Relaxed structures: R3m MoS2(0001) on Fm-3m SrF2(111)

7 cells of MoS2(0001) on 4 of SrF2(111), with [1-540] along [10-1]; the film is strained by −2.9% and −2.9% in the plane and +1.7% along its normal. The learned potential PET-MAD placed the film on the substrate, for up to three pairs of terminations. DFT then relaxed up to 6 Å on each side of the interface, with the rest of the substrate held and the rest of the film rigid, and the same atoms of each slab alone.

The interface (48 F, 28 Mo, 56 S and 24 Sr atoms), relaxed in r2SCAN+rVV10:
156
Lattice="8.1655 0 0 -4.0827 7.0715 0 0 0 56" pbc="T T F"
F 0.004 0.002 6.523
F 4.087 0.002 6.523
F -2.037 3.538 6.523
F 2.046 3.538 6.523
Sr 2.043 1.178 7.339
Sr 6.126 1.178 7.339
Sr 0.002 4.714 7.339
Sr 4.085 4.714 7.339
F 0.004 2.357 8.177
F 4.087 2.357 8.177
F -2.038 5.893 8.177
F 2.045 5.893 8.177
F 2.043 1.18 9.815
F 6.125 1.18 9.815
F 0.001 4.716 9.815
F 4.084 4.716 9.815
Sr -0.002 2.357 10.655
Sr 4.081 2.357 10.655
Sr -2.044 5.893 10.655
Sr 2.039 5.893 10.655
F 0 0 11.491
F 4.083 0 11.491
F -2.041 3.536 11.491
F 2.041 3.536 11.491
F 0 2.357 13.158
F 4.083 2.357 13.158
F -2.041 5.893 13.158
F 2.041 5.893 13.158
Sr 0 0 13.991
Sr 4.083 0 13.991
Sr -2.041 3.536 13.991
Sr 2.041 3.536 13.991
F 2.041 1.179 14.825
F 6.124 1.179 14.825
F 0 4.714 14.825
F 4.083 4.714 14.825
F 0 0 16.492
F 4.083 0 16.492
F -2.041 3.536 16.492
F 2.041 3.536 16.492
Sr 2.041 1.179 17.325
Sr 6.124 1.179 17.325
Sr 0 4.714 17.325
Sr 4.083 4.714 17.325
F 0 2.357 18.158
F 4.083 2.357 18.158
F -2.041 5.893 18.158
F 2.041 5.893 18.158
F 2.041 1.179 19.825
F 6.124 1.179 19.825
F 0 4.714 19.825
F 4.083 4.714 19.825
Sr 0 2.356 20.659
Sr 4.082 2.357 20.654
Sr -2.043 5.894 20.659
Sr 2.042 5.893 20.66
F 4.083 0 21.499
F 8.164 -0.001 21.5
F 2.042 3.536 21.499
F 6.123 3.535 21.497
F 0.002 2.346 23.134
F 4.08 2.355 23.129
F -2.051 5.901 23.134
F 2.049 5.897 23.139
Sr 0.001 -0.001 23.984
Sr 4.082 0.006 23.97
Sr 2.043 3.531 23.97
Sr 6.118 3.533 23.968
F -0.009 4.715 24.699
F 2.043 1.182 24.782
F 6.127 1.183 24.773
F 4.085 4.703 24.773
S 4.875 0.654 27.583
S -0.362 1.677 27.58
S 2.546 2.689 27.581
S 5.47 3.693 27.578
S 0.219 4.704 27.605
S 3.121 5.72 27.584
S -2.118 6.714 27.582
Mo 3.129 0.998 29.164
Mo 6.049 2.006 29.161
Mo 0.801 3.019 29.175
Mo 3.716 4.032 29.162
Mo -1.533 5.038 29.175
Mo 1.381 6.051 29.181
Mo -3.868 7.061 29.166
S 4.877 0.669 30.754
S -0.371 1.67 30.75
S 2.553 2.684 30.751
S 5.463 3.687 30.751
S 0.214 4.7 30.764
S 3.138 5.714 30.754
S -2.121 6.726 30.753
S 6.635 0.329 33.905
S 1.386 1.34 33.905
S 4.302 2.35 33.905
S -0.947 3.36 33.905
S 1.969 4.37 33.905
S 4.886 5.38 33.905
S -0.364 6.391 33.905
Mo 4.886 0.667 35.486
Mo -0.363 1.677 35.486
Mo 2.553 2.687 35.486
Mo 5.47 3.697 35.486
Mo 0.22 4.707 35.486
Mo 3.137 5.718 35.486
Mo -2.113 6.728 35.486
S 6.636 0.33 37.068
S 1.387 1.34 37.068
S 4.303 2.35 37.068
S -0.946 3.361 37.068
S 1.97 4.371 37.068
S 4.886 5.381 37.068
S -0.363 6.391 37.068
S 3.136 1.003 40.21
S 6.052 2.013 40.21
S 0.803 3.023 40.21
S 3.719 4.034 40.21
S -1.53 5.044 40.21
S 1.386 6.054 40.21
S -3.863 7.064 40.21
Mo 6.636 0.33 41.791
Mo 1.387 1.34 41.791
Mo 4.303 2.35 41.791
Mo -0.946 3.361 41.791
Mo 1.97 4.371 41.791
Mo 4.886 5.381 41.791
Mo -0.363 6.391 41.791
S 3.137 1.004 43.373
S 6.053 2.014 43.373
S 0.804 3.024 43.373
S 3.72 4.034 43.373
S -1.529 5.044 43.373
S 1.387 6.055 43.373
S -3.862 7.065 43.373
S 4.874 0.66 46.404
S -0.375 1.67 46.404
S 2.541 2.68 46.404
S 5.457 3.691 46.404
S 0.208 4.701 46.404
S 3.124 5.711 46.404
S -2.125 6.721 46.404
Mo 3.126 0.996 47.984
Mo 6.043 2.006 47.984
Mo 0.793 3.016 47.984
Mo 3.71 4.026 47.984
Mo -1.54 5.037 47.984
Mo 1.377 6.047 47.984
Mo -3.873 7.057 47.984
S 4.876 0.66 49.568
S -0.373 1.67 49.568
S 2.543 2.68 49.568
S 5.459 3.691 49.568
S 0.21 4.701 49.568
S 3.126 5.711 49.568
S -2.123 6.721 49.568

The strained slab of R3m MoS2(0001) alone (28 Mo and 56 S atoms), relaxed in r2SCAN+rVV10:
84
Lattice="8.1655 0 0 -4.0827 7.0715 0 0 0 35.84" pbc="T T F"
S 4.896 0.664 6.988
S -0.354 1.675 6.988
S 2.563 2.685 6.987
S 5.479 3.695 6.987
S 0.229 4.705 6.987
S 3.145 5.715 6.988
S -2.104 6.725 6.988
Mo 3.144 1 8.57
Mo 6.06 2.01 8.57
Mo 0.811 3.02 8.57
Mo 3.727 4.03 8.57
Mo -1.522 5.04 8.57
Mo 1.394 6.051 8.57
Mo -3.855 7.061 8.57
S 4.894 0.664 10.151
S -0.355 1.674 10.151
S 2.561 2.684 10.151
S 5.477 3.695 10.151
S 0.228 4.705 10.151
S 3.145 5.715 10.152
S -2.105 6.725 10.151
S 6.644 0.327 13.19
S 1.395 1.338 13.19
S 4.311 2.348 13.19
S -0.938 3.358 13.19
S 1.978 4.368 13.19
S 4.894 5.378 13.19
S -0.355 6.389 13.19
Mo 4.895 0.665 14.771
Mo -0.354 1.675 14.771
Mo 2.562 2.685 14.771
Mo 5.479 3.695 14.771
Mo 0.229 4.705 14.771
Mo 3.146 5.716 14.771
Mo -2.104 6.726 14.771
S 6.645 0.328 16.353
S 1.396 1.338 16.353
S 4.312 2.349 16.353
S -0.937 3.359 16.353
S 1.979 4.369 16.353
S 4.895 5.379 16.353
S -0.354 6.389 16.353
S 3.145 1.001 19.495
S 6.061 2.011 19.495
S 0.812 3.021 19.495
S 3.728 4.032 19.495
S -1.521 5.042 19.495
S 1.395 6.052 19.495
S -3.854 7.062 19.495
Mo 6.645 0.328 21.076
Mo 1.396 1.338 21.076
Mo 4.312 2.348 21.076
Mo -0.937 3.358 21.076
Mo 1.979 4.369 21.076
Mo 4.895 5.379 21.076
Mo -0.354 6.389 21.076
S 3.146 1.002 22.658
S 6.062 2.012 22.658
S 0.812 3.022 22.658
S 3.729 4.032 22.658
S -1.52 5.042 22.658
S 1.396 6.053 22.658
S -3.853 7.063 22.658
S 4.883 0.658 25.688
S -0.366 1.668 25.688
S 2.55 2.679 25.688
S 5.466 3.689 25.688
S 0.217 4.699 25.688
S 3.133 5.709 25.688
S -2.116 6.719 25.688
Mo 3.135 0.994 27.269
Mo 6.051 2.004 27.269
Mo 0.802 3.014 27.269
Mo 3.718 4.024 27.269
Mo -1.531 5.035 27.269
Mo 1.386 6.045 27.269
Mo -3.864 7.055 27.269
S 4.885 0.658 28.853
S -0.365 1.668 28.853
S 2.552 2.679 28.853
S 5.468 3.689 28.853
S 0.219 4.699 28.853
S 3.135 5.709 28.853
S -2.114 6.719 28.853
